Relaxed point defects in CdCa3O4 (C2/m)

Each is one defect in a periodic cell, named by the atoms that it adds and removes. Nearby atoms may have rearranged, and its site needn't be the most stable one. Unless it was free, the lattice is the bulk crystal's, which may come from another functional.

Cd in place of one O atom (Ca27Cd10O35, charge -1, atomic moments summing to 0.6 μB), loosely relaxed in r2SCAN:
72
Lattice="-6.5788 -5.0729 5.746 6.5788 -5.0729 -5.746 10.1366 0 5.7564" pbc="T T T"
O 7.575 -5.077 -3.585
Ca 6.035 -6.763 -2.886
Ca 6.035 -3.39 -2.889
Ca 11.774 -5.075 -2.601
O 4.534 -5.076 -2.142
Ca 8.679 -5.076 -1.46
Ca 3.042 -6.786 -1.392
Ca 3.041 -3.365 -1.394
O 7.203 -6.681 -0.766
O 7.209 -3.477 -0.767
O 1.502 -8.45 -0.744
O 1.483 -5.077 -0.723
O 1.499 -1.703 -0.746
O 12.73 -5.075 -0.617
Cd 5.732 -8.096 -0.051
Cd 5.731 -2.058 -0.072
Cd 5.471 -5.071 0.05
Cd 0.014 -0.002 0.003
O 9.644 -5.075 0.731
O 3.881 -6.609 0.791
O 3.871 -3.543 0.795
Ca 8.119 -6.749 1.445
Ca 8.117 -3.397 1.444
Ca 2.387 -8.329 1.453
Ca 2.401 -5.077 1.475
Ca 13.656 -5.075 1.477
Ca 2.385 -1.826 1.45
O 6.609 -5.073 2.146
O 0.927 -6.766 2.212
O 12.149 -6.762 2.188
O 0.929 -3.385 2.208
O 12.146 -3.389 2.185
O 6.725 -8.424 2.337
O 6.725 -1.717 2.345
Ca 5.074 -6.789 2.841
Ca 5.076 -3.358 2.838
Ca 10.597 -8.44 2.859
Ca 10.649 -5.075 2.897
Ca 10.595 -1.709 2.857
Ca -0.567 -5.075 2.999
O -2.147 -6.796 3.392
O -2.139 -3.359 3.406
O 3.587 -8.473 3.572
O 9.12 -6.741 3.584
O 3.6 -5.075 3.589
O 9.12 -3.408 3.583
O 3.59 -1.678 3.571
Ca -3.683 -5.078 4.078
Ca 2.104 -6.763 4.327
Ca 7.59 -5.075 4.311
Ca 2.113 -3.38 4.327
Ca 7.682 -8.449 4.365
Ca 7.683 -1.701 4.367
O 0.801 -5.062 4.9
O 6.088 -6.774 5.001
O 6.09 -3.377 5.006
Cd 4.539 -5.074 5.71
Cd 4.565 -8.434 5.785
Cd 10.098 -6.735 5.766
Cd 10.099 -3.415 5.764
Cd 4.571 -1.715 5.786
Cd -2.15 -5.088 6.3
O 8.57 -5.073 6.446
O 8.608 -8.471 6.493
O 3.026 -6.787 6.485
O 3.03 -3.357 6.485
O 8.608 -1.681 6.497
Ca 7.057 -6.781 7.117
Ca 1.434 -5.075 7.131
Ca 7.061 -3.37 7.122
O 5.511 -5.075 7.835
O 2.57 -5.074 9.341

One interstitial Na atom (Ca27Cd9NaO36, charge +1), loosely relaxed in r2SCAN:
73
Lattice="-6.5788 -5.0729 5.746 6.5788 -5.0729 -5.746 10.1366 0 5.7564" pbc="T T T"
O 7.596 -5.073 -3.56
O 4.529 -5.094 -2.206
Ca 3.007 -6.797 -1.436
Ca 8.639 -5.066 -1.415
Ca 3.054 -3.382 -1.407
O 7.154 -3.387 -0.753
O 1.512 -8.454 -0.728
O 7.122 -6.79 -0.736
O 1.545 -5.085 -0.721
O 12.69 -5.077 -0.723
O 1.546 -1.678 -0.721
Cd 5.482 -5.378 -0.202
Cd -0.005 -10.137 0.007
Cd 5.561 -8.452 0.018
Cd -0.005 -6.771 0.007
Cd 0.019 -3.381 -0.01
Cd 11.142 -6.742 0.063
O 4.007 -6.788 0.734
O 9.648 -5.083 0.746
O 3.956 -3.378 0.733
Na 6.025 -3.378 1.027
Ca 2.488 -8.455 1.433
Ca 8.085 -6.757 1.445
Ca 2.512 -5.068 1.429
Ca 13.656 -5.072 1.42
Ca 2.512 -1.693 1.43
Ca 8.36 -3.384 1.478
O 6.589 -8.456 2.163
O 1.019 -6.761 2.186
O 12.174 -6.772 2.195
O 6.61 -5.071 2.202
O 1.025 -3.381 2.169
O 12.172 -3.38 2.187
O 6.611 -1.69 2.205
Ca -0.489 -5.052 2.81
Ca -0.489 -1.712 2.81
Ca -0.494 -8.454 2.878
Ca 10.617 -8.455 2.874
Ca 5.076 -6.755 2.888
Ca 10.679 -5.095 2.914
Ca 5.074 -0.009 2.889
Ca 4.96 -3.382 3.157
O -2.052 -6.742 3.54
O 3.551 -8.454 3.577
O 9.113 -6.761 3.58
O 3.526 -5.081 3.607
O -2.02 -3.381 3.593
O 9.158 -3.381 3.598
O 3.525 -1.684 3.609
Ca 7.632 -8.454 4.328
Ca 2.058 -6.772 4.332
Ca 7.634 -5.073 4.337
Ca -3.575 -5.035 4.309
Ca 2.018 -3.383 4.344
Ca 7.633 -1.691 4.336
O 6.111 -6.759 5.023
O 0.541 -5.051 5.011
O 6.108 -3.382 5.084
Cd -1.106 -6.454 5.545
Cd 4.622 -8.455 5.727
Cd 4.562 -5.094 5.808
O 8.596 -8.454 6.485
O 3.069 -6.755 6.492
O 8.607 -5.068 6.475
O -2.574 -5.043 6.48
O 3.023 -3.381 6.479
O 8.606 -1.693 6.475
Ca 7.079 -6.763 7.166
Ca 1.507 -5.082 7.19
Ca 7.086 -3.382 7.184
O 5.594 -5.064 7.94
Ca 4.1 -6.741 8.66
O 2.534 -5.076 9.327
